Relaxed structures from a DFT study of one Ir atom on free-standing monolayer 1H-MoTe2 with O in place of one Te of the upper face

They can include metastable forms and reference structures, such as a clean host or a free molecule. Learned potentials proposed many of the starting structures, and made any amorphous part.

A slab (IrMo21OTe41, net moment 3 μB), relaxed in r2SCAN+rVV10:
64
Lattice="15.928 3.0653 0 -10.6187 12.2614 0 0 0 18" pbc="T T F"
Te 0.008 0.016 6.717
Te -1.777 3.065 7.012
Te 1.794 3.064 7.015
Te 12.41 3.078 7.05
Te 0.011 6.149 7.037
Te -7.086 12.269 7.042
Te 5.329 3.072 7.068
Te 8.863 3.08 7.081
Te -3.543 6.136 7.072
Te 3.555 6.139 7.08
Te 7.084 6.145 7.098
Te 10.613 6.138 7.068
Te -5.308 9.198 7.058
Te -1.758 9.206 7.073
Te 1.799 9.22 7.09
Te 5.315 9.2 7.092
Te 8.831 9.22 7.101
Te -3.543 12.273 7.071
Te 0.003 12.27 7.057
Te 3.571 12.279 7.076
Te 7.051 12.277 7.076
Mo 1.628 0.964 8.728
Mo 14.321 4.034 8.728
Mo 5.311 13.522 8.738
Mo 0.007 4.075 8.8
Mo 12.402 7.133 8.848
Mo 5.289 1.033 8.858
Mo 3.54 4.068 8.851
Mo 7.088 4.09 8.881
Mo 10.653 4.101 8.865
Mo -1.755 7.145 8.854
Mo 1.769 7.146 8.862
Mo -5.303 7.172 8.875
Mo 5.31 7.164 8.895
Mo 8.865 7.161 8.885
Mo -7.078 10.221 8.851
Mo -3.541 10.224 8.86
Mo 0.008 10.241 8.868
Mo 3.583 10.231 8.894
Mo 7.043 10.233 8.899
Mo -1.767 13.291 8.866
Mo 1.774 13.286 8.854
O 0.009 0.054 9.7
Te -1.708 2.978 10.588
Te 1.724 2.973 10.587
Te 12.542 3.092 10.598
Te -3.521 6.115 10.65
Te 0.003 6.09 10.638
Te -7.211 12.287 10.598
Te 5.301 3.06 10.663
Te 8.884 3.073 10.663
Te 3.524 6.105 10.662
Te 7.09 6.134 10.679
Te 10.65 6.13 10.667
Te -5.299 9.219 10.664
Te -1.762 9.194 10.65
Te 1.775 9.193 10.658
Te 5.309 9.203 10.713
Te 8.853 9.213 10.675
Te -3.559 12.271 10.653
Te -0.006 12.282 10.665
Te 3.426 12.265 10.774
Te 7.178 12.283 10.764
Ir 5.29 13.89 11.283

A slab (IrMo21OTe41, net moment 3 μB), relaxed in r2SCAN+rVV10:
64
Lattice="15.928 3.0653 0 -10.6187 12.2614 0 0 0 18" pbc="T T F"
Te -0.002 0.211 6.789
Te 1.819 3.143 7.171
Te -1.822 3.15 7.161
Te -0.009 6.189 7.226
Te 5.335 3.05 7.287
Te 12.407 3.022 7.277
Te 8.873 3.053 7.318
Te 7.082 6.118 7.34
Te 10.608 6.111 7.282
Te -3.581 6.17 7.301
Te 3.566 6.152 7.3
Te -5.353 9.202 7.34
Te -1.769 9.226 7.316
Te 1.8 9.217 7.345
Te -7.098 12.221 7.284
Te -3.554 12.262 7.319
Te 0.025 12.263 7.332
Te 5.316 9.186 7.388
Te 8.818 9.194 7.366
Te 3.616 12.257 7.45
Te 6.994 12.259 7.476
Mo 1.61 1.069 8.877
Mo 14.311 4.144 8.871
Mo 5.292 13.837 8.93
Mo -0.008 4.105 8.963
Mo 5.259 1.026 9.09
Mo 3.551 4.079 9.055
Mo 7.09 4.058 9.11
Mo 10.676 4.084 9.089
Mo 1.747 7.12 9.08
Mo 5.308 7.132 9.149
Mo 8.884 7.113 9.12
Mo -5.326 7.162 9.138
Mo -1.768 7.151 9.074
Mo 12.381 7.151 9.052
Mo -3.552 10.216 9.112
Mo 0.008 10.224 9.128
Mo -1.774 13.274 9.113
Mo 3.556 10.122 9.223
Mo 7.063 10.115 9.235
Mo -7.096 10.208 9.167
Mo 1.785 13.263 9.153
O -0.007 0.337 9.841
Te -1.712 3.022 10.773
Te 1.707 3.02 10.771
Te 12.604 3.118 10.814
Te -0.02 6.068 10.845
Te -7.287 12.327 10.823
Te 5.287 3.052 10.886
Te 8.899 3.064 10.894
Te -3.519 6.107 10.879
Te 3.507 6.075 10.89
Te 7.101 6.086 10.913
Te 10.678 6.099 10.895
Te 1.712 9.091 10.936
Te -5.278 9.209 10.94
Te -1.775 9.179 10.895
Te -3.589 12.273 10.894
Te -0.038 12.269 10.93
Te 5.303 9.11 11.017
Te 8.907 9.1 10.96
Te 3.286 12.055 11.178
Te 7.333 12.053 11.187
Ir 5.312 13.5 11.211

A slab (IrMo21OTe41, net moment 3 μB), relaxed in r2SCAN+rVV10:
64
Lattice="15.928 3.0653 0 -10.6187 12.2614 0 0 0 18" pbc="T T F"
Te 0.069 0.222 6.719
Te 1.84 3.204 7.09
Te 7.077 12.226 7.08
Te -1.821 3.085 7.189
Te 5.381 3.099 7.231
Te -0.046 6.17 7.192
Te -5.336 9.191 7.239
Te -7.022 12.279 7.152
Te -3.603 6.127 7.266
Te 7.103 6.139 7.302
Te 10.609 6.093 7.315
Te 3.571 6.189 7.263
Te -1.812 9.203 7.304
Te 1.719 9.209 7.296
Te 5.247 9.216 7.312
Te -3.515 12.261 7.263
Te 12.48 2.937 7.389
Te 8.929 3.057 7.363
Te 8.763 9.218 7.363
Te 0.009 12.25 7.359
Te 3.572 12.262 7.506
Mo 5.567 13.76 8.688
Mo 1.711 1.111 8.77
Mo 0.013 4.092 8.932
Mo 14.458 4.07 8.889
Mo 5.31 1.05 9.006
Mo 3.566 4.097 8.993
Mo -1.814 7.117 9.049
Mo 1.713 7.122 9.033
Mo -7.18 10.208 8.962
Mo 7.099 4.096 9.095
Mo 10.736 4.084 9.132
Mo 8.841 7.133 9.122
Mo 12.371 7.146 9.063
Mo -5.34 7.189 9.079
Mo 5.342 7.172 9.098
Mo -3.617 10.23 9.07
Mo -0.054 10.2 9.131
Mo 6.932 10.341 9.108
Mo -1.79 13.236 9.124
Mo 3.474 10.075 9.174
Mo 1.681 13.147 9.282
O 0.183 0.244 9.789
Te 1.752 3.015 10.711
Te -7.229 12.32 10.674
Te -1.677 2.993 10.754
Te 5.289 3.06 10.833
Te -0.039 6.049 10.807
Te 3.518 6.1 10.82
Te -5.444 9.251 10.84
Te 8.771 9.269 10.85
Ir 4.335 13.947 10.758
Te 8.9 3.061 10.884
Te 12.65 3.058 10.931
Te -3.575 6.117 10.866
Te 7.081 6.119 10.914
Te 10.656 6.135 10.908
Te 1.64 9.034 10.917
Te -1.871 9.148 10.864
Te 5.295 9.185 10.942
Te -3.636 12.263 10.874
Te 6.827 12.5 10.857
Te -0.154 12.184 11.011
Te 3.139 11.854 11.281

A slab (IrMo21OTe41, net moment 3 μB), relaxed in r2SCAN+rVV10:
64
Lattice="15.928 3.0653 0 -10.6187 12.2614 0 0 0 18" pbc="T T F"
Ir 3.399 14.226 6.315
Te 15.922 3.065 7.613
Te -1.772 3.03 8.029
Te 12.454 3.047 8.043
Te 3.546 12.33 8.041
Te 7.04 12.281 8.03
Te 1.788 3.03 8.058
Te 5.319 3.069 8.077
Te 8.85 3.064 8.089
Te -3.54 6.12 8.077
Te 0.002 6.122 8.051
Te 3.537 6.117 8.087
Te 7.079 6.127 8.091
Te 10.602 6.146 8.055
Te -5.314 9.201 8.053
Te -1.77 9.198 8.085
Te 1.767 9.192 8.081
Te 5.306 9.18 8.056
Te 8.832 9.214 8.078
Te -7.097 12.292 8.056
Te -3.545 12.269 8.087
Te -0.003 12.264 8.058
Mo 14.376 3.992 9.745
Mo 5.325 13.522 9.744
Mo 1.617 0.929 9.793
Mo -0.003 4.06 9.824
Mo 12.388 7.111 9.848
Mo -7.107 10.229 9.824
Mo 5.294 1.039 9.872
Mo 3.546 4.06 9.873
Mo 7.081 4.08 9.886
Mo 10.629 4.122 9.859
Mo -1.757 7.134 9.864
Mo 1.757 7.139 9.87
Mo -5.317 7.166 9.864
Mo 5.305 7.156 9.877
Mo 8.85 7.167 9.874
Mo -3.559 10.217 9.87
Mo 0.007 10.241 9.872
Mo 3.566 10.21 9.856
Mo 7.033 10.246 9.851
Mo -1.751 13.275 9.878
Mo 1.762 13.283 9.859
O 0.027 0.017 10.675
Te -1.719 2.955 11.603
Te 1.727 2.963 11.621
Te 12.517 3.101 11.591
Te -3.538 6.104 11.644
Te -7.184 12.272 11.622
Te 3.625 12.354 11.591
Te 7 12.37 11.602
Te 5.305 3.058 11.685
Te 8.886 3.071 11.666
Te -0.002 6.084 11.655
Te 3.526 6.111 11.666
Te 7.082 6.137 11.673
Te 10.626 6.136 11.668
Te -5.35 9.215 11.653
Te -1.772 9.189 11.653
Te 1.785 9.206 11.656
Te 5.301 9.208 11.672
Te 8.821 9.235 11.652
Te -3.554 12.264 11.664
Te 0.021 12.272 11.684

A slab (IrMo21OTe41, net moment 3 μB), relaxed in r2SCAN+rVV10:
64
Lattice="15.928 3.0653 0 -10.6187 12.2614 0 0 0 18" pbc="T T F"
Te -0.079 0.219 6.717
Te 12.333 3.071 7.144
Te -1.82 3.214 7.093
Te 3.526 12.218 7.076
Te 1.787 3.094 7.2
Te 10.597 6.125 7.209
Te 0.024 6.211 7.229
Te 5.272 2.995 7.3
Te 8.799 3.028 7.261
Te 3.544 6.124 7.276
Te 7.047 6.091 7.315
Te -3.545 6.196 7.282
Te -1.759 9.237 7.294
Te 1.848 9.243 7.343
Te 5.364 9.186 7.318
Te 8.87 9.181 7.311
Te -0.016 12.269 7.256
Te -5.335 9.196 7.363
Te -7.192 12.126 7.387
Te -3.613 12.247 7.366
Te 7.022 12.246 7.509
Mo 5.031 13.758 8.682
Mo 14.208 4.18 8.772
Mo 1.454 1.006 8.891
Mo -0.027 4.117 8.956
Mo 10.612 4.081 8.996
Mo 12.387 7.152 8.997
Mo 1.861 13.277 8.962
Mo 5.178 1.001 9.128
Mo 7.051 4.024 9.09
Mo 3.527 4.068 9.069
Mo -5.288 7.143 9.133
Mo 1.795 7.142 9.077
Mo 5.268 7.14 9.104
Mo 8.883 7.101 9.059
Mo -1.732 7.177 9.066
Mo -3.528 10.175 9.133
Mo 0.023 10.262 9.081
Mo 3.677 10.33 9.103
Mo -1.761 13.286 9.089
Mo 7.122 10.062 9.18
Mo -7.02 10.08 9.279
O -0.198 0.238 9.785
Te -1.746 3.008 10.728
Te 12.532 3.115 10.676
Te 1.657 2.99 10.767
Te 0.015 6.098 10.837
Te 10.671 6.077 10.822
Te 1.843 9.253 10.837
Te 0.102 12.326 10.836
Ir 6.238 13.933 10.766
Te 5.256 3.041 10.903
Te 8.887 3.064 10.86
Te -3.475 6.082 10.852
Te 3.512 6.089 10.896
Te 7.079 6.09 10.857
Te 8.952 9.033 10.927
Te -1.7 9.2 10.896
Te 5.303 9.164 10.942
Te -7.371 12.245 10.928
Te -3.576 12.267 10.878
Te 3.779 12.482 10.863
Te -5.183 9.128 11.011
Te 7.451 11.848 11.283

A slab (IrMo21OTe41, net moment 3 μB), relaxed in r2SCAN+rVV10:
64
Lattice="15.928 3.0653 0 -10.6187 12.2614 0 0 0 18" pbc="T T F"
Te 0.017 0.213 6.952
Te -1.755 3.246 7.177
Te 1.834 3.208 7.236
Te 10.669 6.074 7.349
Te 0.031 6.181 7.319
Te -5.198 9.132 7.267
Te 5.327 9.143 7.342
Te 3.447 12.13 7.299
Te -0.133 12.174 7.257
Te 8.88 3.027 7.383
Te 12.49 3.007 7.405
Te 5.337 3.061 7.359
Te -3.528 6.118 7.377
Te 3.584 6.145 7.376
Te 7.132 6.107 7.405
Te 8.918 9.135 7.353
Te -1.768 9.16 7.36
Te 1.747 9.177 7.368
Te 7.188 12.13 7.373
Te -3.573 12.23 7.391
Te -7.123 12.258 7.403
Ir 6.407 14.001 8.921
Mo 1.611 1.26 9.032
Mo 14.363 4.401 8.986
Mo 3.973 14.122 9.009
Mo -3.477 4.03 9.134
Mo 0.033 4.119 9.087
Mo 3.553 4.082 9.149
Mo -6.845 10.081 9.122
Mo 7.11 10.058 9.147
Mo 1.557 13.014 9.122
Mo 5.284 1.039 9.158
Mo 7.104 4.044 9.176
Mo 10.67 4.061 9.154
Mo -1.736 7.123 9.153
Mo 1.772 7.14 9.156
Mo 5.343 7.148 9.177
Mo 8.955 7.121 9.173
Mo -5.283 7.168 9.162
Mo -3.541 10.146 9.165
Mo 3.562 10.112 9.153
Mo -0.043 10.217 9.162
Mo -1.76 13.229 9.167
O -0.008 0.336 9.99
Te 12.625 3.002 10.781
Te -7.232 12.267 10.819
Te 7.053 12.278 10.761
Te -3.514 6.087 10.93
Te 0.028 6.115 10.945
Te 1.758 9.18 10.949
Te -3.586 12.231 10.94
Te 3.542 12.22 10.913
Te 8.906 3.026 10.954
Te -1.671 3.096 10.972
Te 1.754 3.096 10.96
Te 5.309 3.051 10.97
Te 3.561 6.12 10.95
Te 7.136 6.108 10.951
Te 10.708 6.07 10.966
Te -1.766 9.15 10.963
Te -5.245 9.151 11.034
Te 5.329 9.17 10.984
Te 8.901 9.165 10.973
Te -0.089 12.189 11.048

A slab (IrMo21OTe41, net moment 3 μB), relaxed in r2SCAN+rVV10:
64
Lattice="15.928 3.0653 0 -10.6187 12.2614 0 0 0 18" pbc="T T F"
Te 1.806 3.271 6.972
Te 3.483 12.228 7.13
Te 0.09 0.043 7.191
Te 12.387 3.044 7.214
Te 5.344 3.098 7.191
Te 8.862 3.079 7.2
Te -0.03 6.127 7.233
Te 3.574 6.214 7.174
Te 7.113 6.186 7.225
Te -1.806 9.18 7.238
Te 1.749 9.202 7.216
Te 5.328 9.255 7.248
Te -6.97 12.224 7.214
Te -3.533 12.245 7.242
Te -0.029 12.243 7.2
Te -1.751 2.963 7.25
Te -3.553 6.11 7.27
Te 10.646 6.145 7.251
Te -5.337 9.192 7.292
Te 8.839 9.247 7.281
Te 7.022 12.359 7.413
Mo 2 1.335 8.827
Mo 3.547 4.158 8.944
Mo 5.338 1.07 9.011
Mo 14.173 3.923 9.022
Mo 0.073 4.032 8.981
Mo -3.49 4.053 9.049
Mo 7.104 4.123 8.995
Mo 10.618 4.074 9.018
Mo -1.786 7.147 9.044
Mo 1.781 7.151 8.992
Mo 5.315 7.191 9.014
Mo 8.874 7.179 9.047
Mo -0.028 10.21 9.014
Mo 3.508 10.252 9.018
Mo 1.756 13.23 8.998
Mo -1.763 13.3 9.005
Mo -5.305 7.152 9.088
Mo -3.546 10.195 9.064
Mo 7.059 10.229 9.09
Mo 4.977 13.27 9.08
Mo -6.98 10.226 9.189
Ir -9.236 11.873 10.19
O 4.732 14.97 10.201
Te -1.675 2.926 10.784
Te 12.362 3.009 10.82
Te 1.84 3.124 10.801
Te 5.313 3.142 10.767
Te 8.844 3.079 10.808
Te 0.017 6.089 10.78
Te 10.648 6.113 10.826
Te 3.548 6.152 10.793
Te 7.086 6.153 10.81
Te -1.757 9.182 10.844
Te 1.746 9.175 10.796
Te 5.263 9.204 10.837
Te -3.506 12.286 10.812
Te -0.027 12.254 10.804
Te -3.509 6.084 10.857
Te -5.24 9.148 10.937
Te 8.846 9.197 10.874
Te 3.388 12.202 10.922
Te 6.973 12.281 10.898
Te -6.829 12.276 11.028

A slab (IrMo21OTe41, net moment 3 μB), relaxed in r2SCAN+rVV10:
64
Lattice="15.928 3.0653 0 -10.6187 12.2614 0 0 0 18" pbc="T T F"
Te 15.688 3.029 6.922
Te -6.737 12.184 7.147
Te 12.169 2.955 7.188
Te -5.135 9.061 7.243
Te 5.36 3.135 7.305
Te 0.055 6.227 7.301
Te -3.43 12.198 7.308
Te -0.013 12.191 7.343
Te 3.462 12.199 7.275
Te -1.66 2.984 7.446
Te 1.845 3.142 7.361
Te 8.814 3.056 7.397
Te -3.461 6.063 7.396
Te 10.651 6.127 7.379
Te 3.578 6.175 7.415
Te 7.107 6.179 7.401
Te -1.705 9.151 7.4
Te 1.828 9.2 7.397
Te 5.351 9.243 7.376
Te 8.887 9.221 7.414
Te 7.088 12.363 7.368
Ir -8.845 11.786 8.577
Mo 0.323 1.651 9.041
Mo 13.904 3.737 9.019
Mo 5.474 1.093 9.057
Mo 10.641 4.063 9.149
Mo -6.769 10.079 9.07
Mo -3.523 10.162 9.146
Mo 1.735 13.25 9.122
Mo 5.002 13.374 9.09
Mo 3.659 4.092 9.164
Mo 7.064 4.115 9.175
Mo 0.137 4.342 9.164
Mo -1.698 7.101 9.193
Mo 12.426 7.095 9.183
Mo -5.216 7.154 9.181
Mo 1.767 7.178 9.197
Mo 5.342 7.23 9.194
Mo 8.903 7.153 9.19
Mo 0.054 10.21 9.184
Mo 3.589 10.268 9.183
Mo 7.085 10.269 9.175
Mo -1.737 13.223 9.156
O 4.858 15.222 10.03
Te -7.185 12.334 10.5
Te -1.611 2.871 10.822
Te 7.045 12.444 10.816
Te 1.812 3.012 10.917
Te 8.849 3.047 10.931
Te -3.539 12.231 10.932
Te 5.347 3.04 10.971
Te 12.332 2.979 11.013
Te -3.474 6.062 10.981
Te 3.579 6.139 10.963
Te 10.667 6.096 10.978
Te 7.106 6.16 10.978
Te -5.222 9.155 11.027
Te -1.737 9.179 10.955
Te 1.83 9.219 10.987
Te 8.877 9.242 10.954
Te 5.361 9.27 10.996
Te 0.005 12.237 10.975
Te 3.509 12.31 11.012
Te 0.048 6.193 11.078

A slab (IrMo21OTe41, net moment 3 μB), relaxed in r2SCAN+rVV10:
64
Lattice="15.928 3.0653 0 -10.6187 12.2614 0 0 0 18" pbc="T T F"
Te -6.624 12.033 6.735
Te -0.035 0.046 7.103
Te 12.317 3.054 7.207
Te -5.173 9.054 7.195
Te 5.282 3.144 7.26
Te 8.864 3.084 7.278
Te 10.672 6.149 7.344
Te 7.1 6.153 7.33
Te -1.686 9.141 7.282
Te 1.816 9.205 7.333
Te 5.336 9.227 7.296
Te 8.884 9.188 7.304
Te -3.417 12.239 7.261
Te 0.035 12.242 7.269
Te 3.567 12.3 7.289
Te 7.051 12.306 7.275
Te -3.46 6.058 7.358
Te 0.053 6.11 7.352
Te 3.544 6.166 7.354
Te -1.678 3.023 7.496
Te 1.802 3.006 7.557
Ir 2.219 0.508 8.443
Mo -6.911 10.269 8.881
Mo -5.385 13.248 8.902
Mo -3.493 10.153 9.025
Mo 5.243 13.502 9.042
Mo 14.024 3.847 9.106
Mo 7.09 4.058 9.079
Mo 10.629 4.078 9.1
Mo -5.265 7.127 9.099
Mo -1.714 7.153 9.14
Mo 5.325 7.206 9.118
Mo 8.878 7.161 9.122
Mo 0.023 10.23 9.098
Mo 7.112 10.248 9.072
Mo 3.588 10.275 9.102
Mo -1.707 13.304 9.068
Mo 1.762 13.307 9.072
Mo -3.515 4.057 9.183
Mo 3.619 4.166 9.19
Mo 1.783 7.188 9.164
Mo 0.087 4.233 9.291
Mo 0.593 1.441 9.873
O 4.835 15.173 10.254
Te -7.168 12.297 10.678
Te -3.585 12.262 10.743
Te 7.115 12.433 10.733
Te -5.3 9.222 10.818
Te -1.715 2.915 10.938
Te 5.334 2.987 10.851
Te 8.847 3.056 10.89
Te -3.508 6.13 10.936
Te 7.092 6.117 10.885
Te 10.619 6.11 10.935
Te -1.76 9.229 10.893
Te 8.863 9.232 10.896
Te 1.813 9.274 10.909
Te 5.365 9.274 10.899
Te 0.015 12.268 10.888
Te 3.59 12.358 10.87
Te 12.313 3.005 10.969
Te 3.594 6.234 10.958
Te 0.015 6.263 11.038
Te 1.854 3.367 11.265

A slab (IrMo21OTe41, net moment 3 μB), relaxed in r2SCAN+rVV10:
64
Lattice="15.928 3.0653 0 -10.6187 12.2614 0 0 0 18" pbc="T T F"
Te -1.802 3.271 6.97
Te 7.13 12.23 7.129
Te 1.74 2.964 7.248
Te 12.274 3.035 7.214
Te 5.261 3.058 7.24
Te 15.834 3.109 7.192
Te 0.027 6.144 7.239
Te 7.035 6.126 7.212
Te 10.587 6.149 7.187
Te -3.544 6.204 7.166
Te -5.274 9.216 7.2
Te -1.728 9.231 7.235
Te 8.836 9.206 7.205
Te -7.08 12.245 7.216
Te -3.524 12.276 7.227
Te 8.808 3.065 7.253
Te 3.515 6.114 7.253
Te 1.8 9.235 7.27
Te 5.286 9.211 7.261
Te 0.032 12.279 7.28
Te 3.599 12.355 7.41
Mo 13.926 4.405 8.827
Mo -3.545 4.153 8.942
Mo 1.751 0.861 9.023
Mo -0.077 4.037 8.982
Mo 3.478 4.056 9.041
Mo 7.025 4.098 9.025
Mo 10.583 4.135 9.015
Mo 5.302 7.143 9.038
Mo -5.303 7.169 8.988
Mo -1.779 7.168 9
Mo 1.78 7.172 9.049
Mo 8.821 7.154 8.989
Mo -7.071 10.174 8.998
Mo -3.519 10.236 9.018
Mo 7.093 10.251 9.015
Mo -5.309 13.264 9.026
Mo 0.02 10.237 9.069
Mo 3.559 10.221 9.086
Mo -1.774 13.265 9.056
Mo 5.639 13.272 9.078
Mo 1.673 13.296 9.183
O -10.047 11.906 10.201
Ir 3.921 14.941 10.189
Te 1.672 2.933 10.783
Te -1.84 3.125 10.802
Te 5.262 3.051 10.821
Te 8.795 3.087 10.81
Te -3.548 6.15 10.786
Te -0.016 6.097 10.781
Te 3.521 6.105 10.836
Te 7.073 6.135 10.823
Te 10.616 6.199 10.77
Te -5.283 9.192 10.798
Te -1.771 9.184 10.824
Te 5.347 9.187 10.835
Te 8.863 9.19 10.784
Te -7.062 12.208 10.825
Te -3.555 12.256 10.838
Te 1.78 9.198 10.871
Te -0.069 12.222 10.926
Te 7.224 12.202 10.923
Te 3.647 12.28 10.895
Te 12.131 3.077 11.029

A slab (IrMo21OTe41, net moment 3 μB), relaxed in r2SCAN+rVV10:
64
Lattice="15.928 3.0653 0 -10.6187 12.2614 0 0 0 18" pbc="T T F"
Te 0.155 0.413 6.895
Te 3.171 11.841 6.921
Te -0.184 12.171 7.129
Te 12.587 2.978 7.196
Te -1.776 3.164 7.187
Te 1.827 3.268 7.164
Te 1.649 9.068 7.212
Te 5.336 9.112 7.227
Te 5.307 3.035 7.304
Te 8.876 3.019 7.29
Te -3.6 6.11 7.288
Te 7.099 6.071 7.29
Te 10.644 6.063 7.255
Te -0.054 6.16 7.253
Te 3.554 6.151 7.307
Te -5.411 9.168 7.26
Te -1.876 9.169 7.29
Te 8.799 9.182 7.33
Te -3.641 12.248 7.31
Te -7.165 12.231 7.394
Te 6.735 12.368 7.542
Ir 4.253 13.837 8.178
Mo 1.609 13.083 8.895
Mo 1.669 1.346 9.011
Mo 10.725 4.013 9.032
Mo -0.002 4.13 9.036
Mo 14.403 4.244 8.956
Mo 3.501 9.989 8.98
Mo -0.051 10.215 9.028
Mo 5.249 1.029 9.119
Mo 7.09 4.039 9.091
Mo 3.549 4.104 9.085
Mo -1.816 7.12 9.075
Mo 1.707 7.13 9.079
Mo 5.347 7.136 9.088
Mo 8.883 7.077 9.075
Mo 12.395 7.1 9.065
Mo -5.338 7.154 9.097
Mo -7.103 10.068 9.149
Mo 6.967 10.133 9.119
Mo -3.645 10.193 9.085
Mo -1.777 13.218 9.067
Mo 6.148 14.198 9.682
O 0.108 0.63 10.127
Te 3.732 12.307 10.345
Te 12.614 2.96 10.69
Te 8.93 3.019 10.834
Te -1.819 9.187 10.839
Te 1.715 9.186 10.849
Te -7.292 12.254 10.846
Te -1.73 3.053 10.87
Te 5.302 3.059 10.907
Te 1.753 3.19 10.928
Te 10.666 6.022 10.852
Te -3.574 6.081 10.87
Te -0.047 6.128 10.881
Te 3.536 6.145 10.866
Te 7.112 6.081 10.883
Te 5.246 9.141 10.904
Te 8.826 9.129 10.865
Te -3.588 12.243 10.88
Te -0.001 12.222 10.864
Te -5.327 9.151 10.952
Te 7.139 12.113 11.105

A slab (IrMo21OTe41, net moment 3 μB), relaxed in r2SCAN+rVV10:
64
Lattice="15.928 3.0653 0 -10.6187 12.2614 0 0 0 18" pbc="T T F"
Te 3.101 11.995 6.736
Te 0.043 0.021 7.103
Te 1.781 3.146 7.206
Te -0.206 12.227 7.194
Te -1.764 3.035 7.289
Te 5.284 3.023 7.344
Te 8.81 3.052 7.303
Te 12.427 3.079 7.275
Te -3.57 6.099 7.332
Te -0.049 6.123 7.269
Te 3.533 6.122 7.278
Te 7.073 6.115 7.33
Te 10.617 6.105 7.295
Te 1.675 9.115 7.26
Te -1.874 9.164 7.281
Te 5.376 9.193 7.26
Te -5.368 9.174 7.351
Te 8.862 9.187 7.354
Te -3.656 12.242 7.357
Te -7.176 12.216 7.495
Te 6.996 12.276 7.556
Ir 4.624 13.166 8.444
Mo 3.533 10.314 8.902
Mo 1.715 13.124 8.881
Mo 14.367 4.048 9.041
Mo -0.094 10.224 9.025
Mo 1.616 1.272 9.106
Mo 0.01 4.095 9.072
Mo 3.511 4.096 9.1
Mo 7.057 4.071 9.121
Mo 10.613 4.056 9.071
Mo -1.786 7.139 9.097
Mo 1.742 7.101 9.068
Mo 8.872 7.125 9.117
Mo 12.399 7.094 9.102
Mo 5.264 7.171 9.078
Mo -3.582 10.182 9.139
Mo -1.829 13.271 9.098
Mo 5.257 1.028 9.183
Mo -5.3 7.136 9.163
Mo 7.093 10.122 9.189
Mo -7.011 10.082 9.29
Mo 6.248 14.107 9.872
O 0.091 0.5 10.254
Te 12.505 2.961 10.732
Te 1.778 9.249 10.743
Te 3.599 12.334 10.678
Te 0.003 12.254 10.818
Te -1.726 2.987 10.87
Te 8.859 3.048 10.896
Te 5.277 3.089 10.934
Te -3.509 6.067 10.909
Te -0.016 6.127 10.887
Te 7.046 6.139 10.884
Te 10.644 6.057 10.898
Te 3.517 6.15 10.889
Te -1.761 9.183 10.893
Te 5.215 9.227 10.851
Te -3.57 12.247 10.935
Te -7.25 12.302 10.939
Te 1.741 3.175 10.969
Te -5.217 9.129 11.038
Te 8.896 9.11 10.957
Te 7.283 12.05 11.264

A slab (IrMo21OTe41, net moment 3 μB), relaxed in r2SCAN+rVV10:
64
Lattice="15.928 3.0653 0 -10.6187 12.2614 0 0 0 18" pbc="T T F"
Te 5.066 15.269 6.721
Te 1.791 3.077 7.086
Te 12.219 3.053 7.095
Te -1.829 3.102 7.157
Te 10.54 6.173 7.24
Te -0.024 12.197 7.199
Te 3.534 12.201 7.196
Te 5.31 3.001 7.32
Te 8.768 3.06 7.271
Te -3.565 6.148 7.271
Te 0.005 6.102 7.251
Te 7.047 6.145 7.31
Te 1.791 9.137 7.274
Te -1.768 9.152 7.312
Te 5.333 9.202 7.323
Te -3.537 12.209 7.301
Te 3.551 6.042 7.371
Te -5.316 9.205 7.364
Te 8.801 9.266 7.37
Te 7.129 12.399 7.391
Te -7.106 12.288 7.507
Mo 1.214 0.999 8.685
Mo 14.095 3.989 8.775
Mo 1.746 13.289 8.938
Mo 5.163 13.547 8.893
Mo 0.045 3.991 8.97
Mo 10.583 4.1 9
Mo 12.352 7.136 9.014
Mo -1.728 13.245 9.04
Mo 3.494 3.896 9.117
Mo 7.033 4.103 9.106
Mo -1.757 7.075 9.079
Mo 1.741 7.103 9.088
Mo -5.273 7.155 9.131
Mo 5.317 7.152 9.131
Mo 8.817 7.163 9.103
Mo -3.511 10.178 9.137
Mo 0.039 10.193 9.057
Mo 3.539 10.202 9.071
Mo 7.01 10.32 9.138
Mo -5.163 13.297 9.179
Mo -6.933 10.208 9.281
O 15.611 3.099 9.79
Te -1.76 2.899 10.683
Te 12.428 3.071 10.717
Te 8.873 3.057 10.828
Te 0.006 5.978 10.845
Te 10.62 6.111 10.84
Ir -8.956 12.128 10.768
Te 0.077 12.265 10.813
Te 3.543 12.375 10.759
Te 1.679 2.718 10.869
Te -3.508 6.043 10.882
Te 3.503 6.024 10.86
Te 7.075 6.135 10.923
Te -1.693 9.129 10.871
Te 1.785 9.168 10.875
Te 5.274 9.225 10.916
Te 8.812 9.241 10.891
Te -3.348 12.227 10.925
Te 6.939 12.501 10.934
Te 5.313 3.056 10.95
Te -5.183 9.101 11.014
Te -6.542 12.116 11.279
